Relaxed point defects in Ge4SeS3 (P-1)

Each is one defect in a periodic cell, named by the atoms that it adds and removes. Nearby atoms may have rearranged, and its site needn't be the most stable one. Unless it was free, the lattice is the bulk crystal's, which may come from another functional.

Rh in place of one Ge atom (Ge31RhS24Se8, charge -1), loosely relaxed in r2SCAN+rVV10:
64
Lattice="-11.5448 -0.063 -0.0002 -3.5137 2.8246 -10.6598 -3.4232 -11.3331 -0.0014" pbc="T T T"
Rh -7.099 -7.253 -10.283
Ge -16.082 -4.633 -9.49
Ge -12.399 -7.569 -9.357
Ge -13.742 -1.908 -9.445
Ge -8.023 -1.792 -9.425
Ge -5.808 1.166 -9.415
S -6.92 -4.999 -9.321
Ge -10.213 -4.693 -9.34
Ge -11.373 0.913 -9.35
S -14.861 -8.003 -9.155
S -9.491 -7.848 -9.124
S -4.59 -2.187 -9.102
S -13.785 0.471 -9.143
S -12.576 -5.146 -9.044
S -10.371 -2.263 -9.039
S -8.142 0.594 -9.028
Se -6.445 -7.815 -7.849
S -15.543 -5.145 -7.139
S -5.192 0.634 -7.097
S -9.706 -5.118 -7.01
Se -7.47 -2.289 -6.97
S -10.967 0.522 -6.955
Ge -15.625 -7.557 -6.947
Ge -7.305 -4.868 -6.896
Se -13.284 -2.283 -6.928
Ge -2.849 1.17 -6.926
Se -12.187 -7.925 -6.827
Ge -9.61 -7.539 -6.764
Ge -13.185 -4.826 -6.707
Ge -10.792 -1.879 -6.682
Ge -5.004 -1.764 -6.741
Ge -8.599 0.891 -6.65
Ge -7.626 -6.733 -3.971
Ge -5.315 -3.821 -3.971
Ge -9.859 -9.45 -3.911
Ge -13.441 -6.832 -3.885
Ge -8.874 -1.07 -3.92
Ge -3.07 -0.986 -3.92
Ge -15.573 -9.498 -3.84
Ge -11.142 -3.796 -3.843
Se -6.357 -0.683 -3.761
S -7.424 -9.126 -3.705
Se -5.136 -6.345 -3.709
Se -10.961 -6.321 -3.646
S -8.761 -3.493 -3.649
S -2.963 -3.39 -3.636
Se -12.128 -0.655 -3.491
S -13.303 -9.153 -3.34
S -10.164 -9.249 -1.589
S -8.034 -6.338 -1.616
S -5.853 -3.49 -1.618
S -3.566 -0.606 -1.585
S -4.664 -9.117 -1.462
S -13.86 -6.254 -1.545
S -9.176 -0.796 -1.522
S -11.644 -3.364 -1.438
Ge -7.186 -9.516 -1.307
Ge -8.219 -3.942 -1.308
Ge -5.933 -1.072 -1.27
Ge -10.376 -6.938 -1.2
Ge -2.484 -3.786 -1.242
Ge -4.669 -6.662 -1.144
Ge -11.464 -0.934 -1.041
Ge -12.958 -9.766 -0.71

Rh in place of one Ge atom (Ge31RhS24Se8, charge -3), loosely relaxed in r2SCAN+rVV10:
64
Lattice="-11.5448 -0.063 -0.0002 -3.5137 2.8246 -10.6598 -3.4232 -11.3331 -0.0014" pbc="T T T"
Rh -7.1 -7.186 -10.315
Ge -16.174 -4.539 -9.49
Ge -13.754 -1.86 -9.481
Ge -12.365 -7.551 -9.36
Ge -7.964 -1.803 -9.363
Ge -11.354 0.945 -9.366
Ge -5.838 1.209 -9.414
Ge -10.181 -4.676 -9.32
S -6.956 -4.752 -9.154
S -14.837 -7.989 -9.129
S -9.475 -7.782 -9.106
S -4.583 -2.069 -9.078
S -13.764 0.511 -9.114
S -12.555 -5.138 -9.033
S -10.326 -2.261 -9.006
S -8.166 0.631 -9.001
Se -6.423 -7.756 -7.847
S -15.54 -5.111 -7.141
S -5.168 0.718 -7.076
S -9.693 -5.068 -6.981
Ge -15.619 -7.518 -6.927
Se -13.286 -2.263 -6.944
Se -7.492 -2.123 -6.861
S -10.961 0.532 -6.946
Ge -2.828 1.246 -6.876
Se -12.163 -7.894 -6.836
Ge -7.291 -4.707 -6.808
Ge -9.582 -7.493 -6.741
Ge -13.194 -4.799 -6.704
Ge -4.999 -1.66 -6.702
Ge -10.804 -1.859 -6.641
Ge -8.598 0.916 -6.625
Ge -7.64 -6.717 -3.98
Ge -15.591 -9.627 -3.892
Ge -9.86 -9.495 -3.933
Ge -13.417 -6.984 -3.95
Ge -5.284 -3.792 -3.942
Ge -3.006 -1.027 -3.913
S -7.42 -9.112 -3.763
Se -10.914 -6.545 -3.782
Se -5.14 -6.335 -3.782
Ge -11.147 -3.979 -3.833
Ge -8.961 -1.066 -3.789
Se -6.394 -0.725 -3.759
S -8.767 -3.521 -3.643
S -2.934 -3.432 -3.617
S -13.304 -9.284 -3.42
Se -12.131 -0.746 -3.42
S -10.09 -9.284 -1.615
S -13.895 -6.416 -1.588
S -8.065 -6.339 -1.619
S -5.857 -3.494 -1.602
S -3.603 -0.584 -1.585
S -4.672 -9.13 -1.507
S -11.538 -3.846 -1.54
S -9.208 -0.812 -1.421
Ge -7.219 -9.504 -1.35
Ge -10.416 -6.968 -1.281
Ge -4.701 -6.721 -1.252
Ge -8.244 -3.935 -1.32
Ge -5.974 -1.059 -1.284
Ge -2.308 -3.951 -1.249
Ge -13.017 -9.792 -0.699
Ge -11.602 -0.899 -0.646

Rh in place of one Ge atom (Ge31RhS24Se8, charge -2, atomic moments summing to 0.8 μB), loosely relaxed in r2SCAN+rVV10:
64
Lattice="-11.5448 -0.063 -0.0002 -3.5137 2.8246 -10.6598 -3.4232 -11.3331 -0.0014" pbc="T T T"
Rh -7.118 -7.209 -10.28
Ge -16.118 -4.586 -9.477
Ge -13.749 -1.882 -9.479
Ge -12.398 -7.552 -9.357
Ge -7.98 -1.803 -9.394
Ge -11.356 0.938 -9.359
Ge -5.805 1.193 -9.427
Ge -10.197 -4.681 -9.332
S -6.92 -4.863 -9.227
S -14.852 -7.987 -9.13
S -9.471 -7.817 -9.117
S -4.584 -2.127 -9.086
S -13.77 0.497 -9.138
S -12.567 -5.136 -9.035
S -10.341 -2.262 -9.022
S -8.13 0.605 -9.027
Se -6.424 -7.782 -7.821
S -15.534 -5.122 -7.126
S -5.178 0.678 -7.093
S -9.691 -5.095 -7
S -10.954 0.528 -6.955
Ge -15.612 -7.529 -6.914
Se -13.279 -2.267 -6.942
Se -7.472 -2.202 -6.909
Ge -2.839 1.205 -6.902
Se -12.164 -7.912 -6.833
Ge -9.585 -7.518 -6.753
Ge -7.29 -4.782 -6.85
Ge -13.179 -4.805 -6.699
Ge -10.791 -1.869 -6.663
Ge -4.993 -1.707 -6.719
Ge -8.586 0.901 -6.649
Ge -7.645 -6.723 -3.979
Ge -5.301 -3.806 -3.955
Ge -9.877 -9.471 -3.91
Ge -13.441 -6.924 -3.918
Ge -8.931 -1.067 -3.853
Ge -3.025 -1.02 -3.9
Ge -15.589 -9.592 -3.842
Ge -11.159 -3.895 -3.819
Se -6.388 -0.7 -3.757
S -7.439 -9.118 -3.729
Se -10.947 -6.447 -3.723
Se -5.146 -6.346 -3.749
S -8.772 -3.504 -3.644
S -2.95 -3.422 -3.618
S -13.313 -9.233 -3.363
Se -12.126 -0.721 -3.397
S -10.145 -9.261 -1.589
S -13.883 -6.355 -1.57
S -8.054 -6.336 -1.62
S -5.857 -3.492 -1.61
S -3.596 -0.595 -1.58
S -4.685 -9.119 -1.477
S -11.585 -3.641 -1.484
S -9.181 -0.804 -1.459
Ge -7.216 -9.512 -1.324
Ge -8.233 -3.937 -1.318
Ge -5.96 -1.066 -1.277
Ge -10.405 -6.946 -1.247
Ge -4.696 -6.689 -1.21
Ge -2.379 -3.891 -1.239
Ge -11.49 -0.915 -0.8
Ge -13.009 -9.771 -0.691

Rh in place of one Ge atom (Ge31RhS24Se8, atomic moments summing to 0.8 μB), loosely relaxed in r2SCAN+rVV10:
64
Lattice="-11.5448 -0.063 -0.0002 -3.5137 2.8246 -10.6598 -3.4232 -11.3331 -0.0014" pbc="T T T"
Rh -7.088 -7.22 -10.218
Ge -16.111 -4.634 -9.466
Ge -12.462 -7.51 -9.387
Ge -13.716 -1.903 -9.422
Ge -7.992 -1.788 -9.428
Ge -5.728 1.134 -9.44
S -6.927 -4.96 -9.281
Ge -10.24 -4.655 -9.342
Ge -11.332 0.927 -9.338
S -14.839 -7.97 -9.157
S -9.328 -7.842 -9.223
S -4.566 -2.186 -9.103
S -13.742 0.487 -9.144
S -8.075 0.615 -9.065
S -12.613 -5.096 -9.038
S -10.357 -2.231 -9.044
Se -6.39 -7.786 -7.817
S -15.553 -5.113 -7.125
S -5.15 0.645 -7.111
S -9.703 -5.107 -7.021
Se -7.46 -2.244 -6.96
S -10.907 0.556 -6.956
Se -12.085 -7.904 -6.884
Ge -15.582 -7.521 -6.931
Ge -7.309 -4.814 -6.865
Se -13.267 -2.247 -6.911
Ge -2.81 1.181 -6.926
Ge -9.529 -7.517 -6.823
Ge -13.189 -4.792 -6.695
Ge -10.763 -1.85 -6.68
Ge -4.979 -1.757 -6.745
Ge -8.526 0.913 -6.691
Ge -5.331 -3.851 -3.975
Ge -8.847 -1.124 -3.979
Ge -9.952 -9.488 -3.88
Ge -13.487 -6.813 -3.89
Ge -7.715 -6.766 -3.931
Ge -11.134 -3.802 -3.866
Ge -3.07 -1.022 -3.937
Ge -15.646 -9.548 -3.812
Se -5.211 -6.383 -3.693
Se -11.006 -6.332 -3.654
Se -6.352 -0.693 -3.733
S -7.562 -9.15 -3.588
S -8.746 -3.52 -3.641
S -2.963 -3.428 -3.648
Se -12.128 -0.687 -3.487
S -13.348 -9.177 -3.377
S -8.125 -6.366 -1.578
S -13.899 -6.278 -1.561
S -5.843 -3.528 -1.616
S -9.175 -0.778 -1.568
S -3.54 -0.67 -1.582
S -10.448 -9.232 -1.507
S -11.618 -3.414 -1.468
S -4.674 -9.132 -1.431
Ge -8.222 -3.96 -1.285
Ge -2.472 -3.796 -1.259
Ge -7.126 -9.604 -1.203
Ge -10.504 -6.834 -1.168
Ge -5.906 -1.125 -1.238
Ge -4.711 -6.651 -1.142
Ge -12.861 -9.783 -0.999
Ge -11.483 -1 -1.014

Rh in place of one Ge atom (Ge31RhS24Se8, charge +1), loosely relaxed in HSE06:
64
Lattice="-11.5448 -0.063 -0.0002 -3.5137 2.8246 -10.6598 -3.4232 -11.3331 -0.0014" pbc="T T T"
Rh -7.039 -7.231 -10.228
Ge -16.101 -4.65 -9.45
Ge -5.67 1.113 -9.455
Ge -12.487 -7.474 -9.393
Ge -10.267 -4.621 -9.35
Ge -13.72 -1.894 -9.401
Ge -7.999 -1.763 -9.427
S -9.167 -7.795 -9.314
S -6.947 -5.044 -9.311
Ge -11.315 0.934 -9.33
S -14.821 -7.965 -9.143
S -4.575 -2.197 -9.087
S -13.72 0.493 -9.146
S -8.034 0.643 -9.087
S -12.634 -5.072 -9.03
S -10.364 -2.206 -9.045
Se -6.358 -7.798 -7.856
S -15.576 -5.1 -7.122
S -5.134 0.673 -7.136
S -9.706 -5.086 -7.049
Se -7.451 -2.267 -6.988
S -10.863 0.577 -6.969
Se -11.988 -7.893 -6.947
Ge -15.577 -7.509 -6.937
Ge -9.453 -7.472 -6.872
Ge -7.318 -4.834 -6.879
Se -13.268 -2.227 -6.909
Ge -2.788 1.181 -6.944
Ge -13.208 -4.766 -6.696
Ge -10.755 -1.825 -6.691
Ge -4.976 -1.737 -6.747
Ge -8.479 0.919 -6.725
Ge -8.813 -1.167 -3.998
Ge -13.494 -6.798 -3.858
Ge -7.75 -6.796 -3.864
Ge -5.329 -3.885 -3.941
Ge -3.085 -1.053 -3.899
Ge -15.678 -9.551 -3.801
Ge -10.001 -9.526 -3.826
Ge -11.128 -3.783 -3.844
Se -6.339 -0.716 -3.682
Se -5.237 -6.42 -3.646
Se -11.022 -6.316 -3.612
S -8.743 -3.536 -3.599
S -2.965 -3.452 -3.61
S -7.643 -9.17 -3.479
Se -12.133 -0.691 -3.445
S -13.385 -9.181 -3.324
S -5.829 -3.565 -1.591
S -9.189 -0.78 -1.568
S -8.174 -6.375 -1.534
S -13.904 -6.268 -1.549
S -3.528 -0.709 -1.547
S -10.595 -9.234 -1.428
S -4.67 -9.146 -1.44
S -11.624 -3.371 -1.434
Ge -8.215 -3.973 -1.25
Ge -2.493 -3.793 -1.236
Ge -5.884 -1.173 -1.195
Ge -12.884 -9.827 -1.078
Ge -7.105 -9.654 -1.116
Ge -10.56 -6.79 -1.138
Ge -4.715 -6.662 -1.123
Ge -11.478 -1.019 -1.047

Rh in place of one Ge atom (Ge31RhS24Se8, atomic moments summing to 0.9 μB), relaxed in HSE06:
64
Lattice="-11.5448 -0.063 -0.0002 -3.5137 2.8246 -10.6598 -3.4232 -11.3331 -0.0014" pbc="T T T"
Rh -7.107 -7.207 -10.189
Ge -16.122 -4.633 -9.469
Ge -12.469 -7.507 -9.385
Ge -13.725 -1.901 -9.413
Ge -7.993 -1.775 -9.405
Ge -5.735 1.14 -9.443
S -6.937 -4.962 -9.288
Ge -10.246 -4.649 -9.349
Ge -11.33 0.932 -9.349
S -14.838 -7.975 -9.164
S -9.332 -7.835 -9.233
S -13.732 0.487 -9.156
S -4.574 -2.185 -9.093
S -8.083 0.628 -9.068
S -12.615 -5.09 -9.044
S -10.356 -2.232 -9.048
Se -6.402 -7.776 -7.849
S -15.566 -5.113 -7.144
S -9.698 -5.104 -7.052
S -5.151 0.666 -7.131
Ge -15.604 -7.521 -6.957
Se -7.465 -2.243 -6.961
S -10.902 0.553 -6.982
Ge -2.811 1.199 -6.957
Se -12.08 -7.894 -6.909
Ge -9.53 -7.508 -6.851
Ge -7.306 -4.818 -6.889
Se -13.273 -2.246 -6.921
Ge -13.203 -4.79 -6.716
Ge -10.768 -1.843 -6.698
Ge -4.985 -1.732 -6.749
Ge -8.53 0.919 -6.707
Ge -5.318 -3.863 -3.956
Ge -8.83 -1.145 -3.991
Ge -9.953 -9.499 -3.86
Ge -13.478 -6.81 -3.882
Ge -7.709 -6.775 -3.897
Ge -11.133 -3.795 -3.85
Ge -3.068 -1.039 -3.919
Ge -15.648 -9.547 -3.794
Se -5.203 -6.395 -3.663
Se -6.341 -0.7 -3.718
Se -10.999 -6.329 -3.642
S -8.748 -3.529 -3.617
S -2.958 -3.436 -3.626
S -7.576 -9.155 -3.533
Se -12.121 -0.688 -3.466
S -13.346 -9.181 -3.374
S -8.133 -6.364 -1.566
S -13.891 -6.274 -1.562
S -5.832 -3.54 -1.609
S -9.166 -0.782 -1.586
S -3.541 -0.683 -1.571
S -10.472 -9.236 -1.489
S -11.612 -3.401 -1.458
S -4.667 -9.136 -1.427
Ge -8.213 -3.961 -1.276
Ge -7.111 -9.623 -1.17
Ge -10.51 -6.823 -1.173
Ge -2.471 -3.796 -1.249
Ge -5.902 -1.141 -1.233
Ge -12.834 -9.791 -1.053
Ge -4.698 -6.657 -1.134
Ge -11.472 -1.016 -1.033

Rh in place of one Ge atom (Ge31RhS24Se8, charge -1), relaxed in HSE06:
64
Lattice="-11.5448 -0.063 -0.0002 -3.5137 2.8246 -10.6598 -3.4232 -11.3331 -0.0014" pbc="T T T"
Rh -7.103 -7.249 -10.283
Ge -16.099 -4.627 -9.488
Ge -12.414 -7.564 -9.357
Ge -13.746 -1.912 -9.433
Ge -8.021 -1.782 -9.405
Ge -11.377 0.916 -9.358
Ge -5.82 1.172 -9.414
S -6.928 -5.025 -9.345
Ge -10.219 -4.69 -9.344
S -14.859 -8.004 -9.156
S -9.502 -7.847 -9.124
S -4.596 -2.19 -9.091
S -13.778 0.465 -9.143
S -12.579 -5.14 -9.044
S -10.367 -2.266 -9.038
S -8.153 0.604 -9.026
Se -6.445 -7.818 -7.898
S -15.56 -5.143 -7.157
S -5.192 0.648 -7.113
Ge -15.646 -7.554 -6.964
S -9.701 -5.119 -7.037
Se -7.472 -2.3 -6.976
S -10.965 0.523 -6.978
Ge -7.304 -4.886 -6.933
Se -13.287 -2.282 -6.935
Ge -2.85 1.187 -6.941
Se -12.192 -7.92 -6.845
Ge -9.621 -7.535 -6.783
Ge -13.202 -4.824 -6.723
Ge -10.794 -1.869 -6.695
Ge -5.011 -1.744 -6.744
Ge -8.606 0.897 -6.662
Ge -5.304 -3.828 -3.957
Ge -9.841 -9.455 -3.889
Ge -13.434 -6.843 -3.879
Ge -7.618 -6.745 -3.948
Ge -8.866 -1.079 -3.912
Ge -3.073 -0.995 -3.91
Ge -15.576 -9.49 -3.839
Ge -11.14 -3.791 -3.818
Se -6.353 -0.689 -3.752
S -7.418 -9.133 -3.668
Se -5.128 -6.351 -3.692
Se -10.955 -6.322 -3.636
S -8.763 -3.49 -3.619
S -2.959 -3.39 -3.62
Se -12.123 -0.648 -3.466
S -13.311 -9.161 -3.322
S -10.147 -9.256 -1.574
S -8.027 -6.341 -1.613
S -13.857 -6.245 -1.551
S -5.841 -3.494 -1.618
S -3.576 -0.612 -1.584
S -4.657 -9.118 -1.474
S -9.174 -0.799 -1.52
S -11.649 -3.328 -1.426
Ge -7.171 -9.528 -1.286
Ge -8.206 -3.95 -1.298
Ge -5.933 -1.079 -1.271
Ge -10.362 -6.942 -1.205
Ge -2.489 -3.779 -1.238
Ge -4.66 -6.664 -1.145
Ge -11.456 -0.93 -1.055
Ge -12.945 -9.774 -0.726

Rh in place of one Ge atom (Ge31RhS24Se8, charge -2, atomic moments summing to 0.8 μB), relaxed in HSE06:
64
Lattice="-11.5448 -0.063 -0.0002 -3.5137 2.8246 -10.6598 -3.4232 -11.3331 -0.0014" pbc="T T T"
Rh -7.13 -7.21 -10.278
Ge -16.134 -4.571 -9.467
Ge -13.757 -1.888 -9.459
Ge -12.412 -7.549 -9.358
Ge -7.981 -1.793 -9.376
Ge -11.365 0.939 -9.365
Ge -5.82 1.199 -9.422
Ge -10.201 -4.682 -9.334
S -6.932 -4.875 -9.246
S -14.848 -7.989 -9.132
S -9.48 -7.811 -9.12
S -4.593 -2.121 -9.068
S -13.767 0.49 -9.136
S -12.566 -5.132 -9.031
S -10.339 -2.266 -9.021
S -8.146 0.617 -9.016
Se -6.423 -7.79 -7.872
S -15.549 -5.12 -7.139
S -5.184 0.698 -7.106
S -9.686 -5.092 -7.022
S -10.957 0.524 -6.977
Se -12.166 -7.909 -6.852
Ge -15.632 -7.527 -6.931
Ge -7.289 -4.793 -6.88
Se -13.281 -2.269 -6.945
Se -7.477 -2.209 -6.914
Ge -2.841 1.221 -6.916
Ge -9.595 -7.507 -6.771
Ge -13.193 -4.806 -6.71
Ge -10.791 -1.864 -6.678
Ge -5.004 -1.684 -6.716
Ge -8.599 0.904 -6.652
Ge -7.638 -6.735 -3.955
Ge -9.857 -9.472 -3.891
Ge -13.427 -6.934 -3.912
Ge -5.292 -3.815 -3.945
Ge -3.027 -1.027 -3.887
Ge -15.592 -9.578 -3.846
Ge -11.16 -3.894 -3.808
Ge -8.919 -1.079 -3.844
S -7.431 -9.123 -3.699
Se -10.932 -6.445 -3.719
Se -5.137 -6.35 -3.731
Se -6.382 -0.707 -3.747
S -8.776 -3.502 -3.618
S -2.946 -3.423 -3.596
Se -12.116 -0.714 -3.389
S -13.319 -9.24 -3.343
S -10.124 -9.27 -1.577
S -13.868 -6.357 -1.574
S -8.045 -6.339 -1.615
S -5.854 -3.498 -1.613
S -3.6 -0.599 -1.574
S -4.682 -9.124 -1.494
S -11.585 -3.611 -1.48
S -9.182 -0.8 -1.454
Ge -7.201 -9.517 -1.308
Ge -10.391 -6.951 -1.258
Ge -8.227 -3.946 -1.31
Ge -5.954 -1.077 -1.277
Ge -4.679 -6.694 -1.204
Ge -2.378 -3.895 -1.235
Ge -11.482 -0.914 -0.851
Ge -13.009 -9.773 -0.702

Rh in place of one Ge atom (Ge31RhS24Se8, charge -3), relaxed in HSE06:
64
Lattice="-11.5448 -0.063 -0.0002 -3.5137 2.8246 -10.6598 -3.4232 -11.3331 -0.0014" pbc="T T T"
Rh -7.126 -7.167 -10.311
Ge -16.182 -4.531 -9.482
Ge -13.767 -1.859 -9.465
Ge -12.382 -7.543 -9.352
Ge -7.973 -1.791 -9.351
Ge -11.361 0.956 -9.363
Ge -5.848 1.213 -9.412
Ge -10.18 -4.673 -9.323
S -6.961 -4.748 -9.156
S -14.837 -7.982 -9.128
S -9.486 -7.785 -9.101
S -4.593 -2.069 -9.065
S -13.762 0.513 -9.109
S -12.548 -5.13 -9.029
S -10.331 -2.263 -8.997
S -8.175 0.641 -8.995
Se -6.409 -7.755 -7.896
S -15.55 -5.118 -7.155
S -5.17 0.731 -7.087
S -9.692 -5.068 -6.997
Se -13.284 -2.265 -6.951
S -10.961 0.526 -6.962
Ge -15.623 -7.522 -6.926
Se -7.494 -2.123 -6.87
Ge -2.833 1.264 -6.886
Se -12.161 -7.889 -6.846
Ge -9.588 -7.485 -6.752
Ge -7.3 -4.707 -6.823
Ge -13.204 -4.802 -6.713
Ge -5.007 -1.644 -6.702
Ge -10.802 -1.855 -6.641
Ge -8.607 0.919 -6.627
Ge -13.419 -6.989 -3.952
Ge -7.65 -6.721 -3.974
Ge -15.589 -9.624 -3.896
Ge -9.843 -9.498 -3.92
Ge -5.279 -3.803 -3.937
Ge -3.003 -1.025 -3.911
Se -10.912 -6.555 -3.783
Se -5.15 -6.349 -3.753
Ge -11.142 -3.991 -3.829
Ge -8.955 -1.068 -3.777
Se -6.392 -0.731 -3.755
S -7.411 -9.109 -3.738
S -8.771 -3.511 -3.625
S -2.934 -3.424 -3.599
S -13.307 -9.288 -3.405
Se -12.12 -0.741 -3.411
S -10.074 -9.292 -1.608
S -13.882 -6.432 -1.594
S -8.049 -6.341 -1.624
S -5.863 -3.495 -1.612
S -3.609 -0.591 -1.589
S -4.661 -9.125 -1.531
S -11.53 -3.859 -1.542
S -9.207 -0.814 -1.415
Ge -7.199 -9.514 -1.34
Ge -10.395 -6.973 -1.3
Ge -2.299 -3.971 -1.256
Ge -8.242 -3.945 -1.319
Ge -5.972 -1.067 -1.29
Ge -4.685 -6.72 -1.239
Ge -13.027 -9.806 -0.708
Ge -11.586 -0.884 -0.663
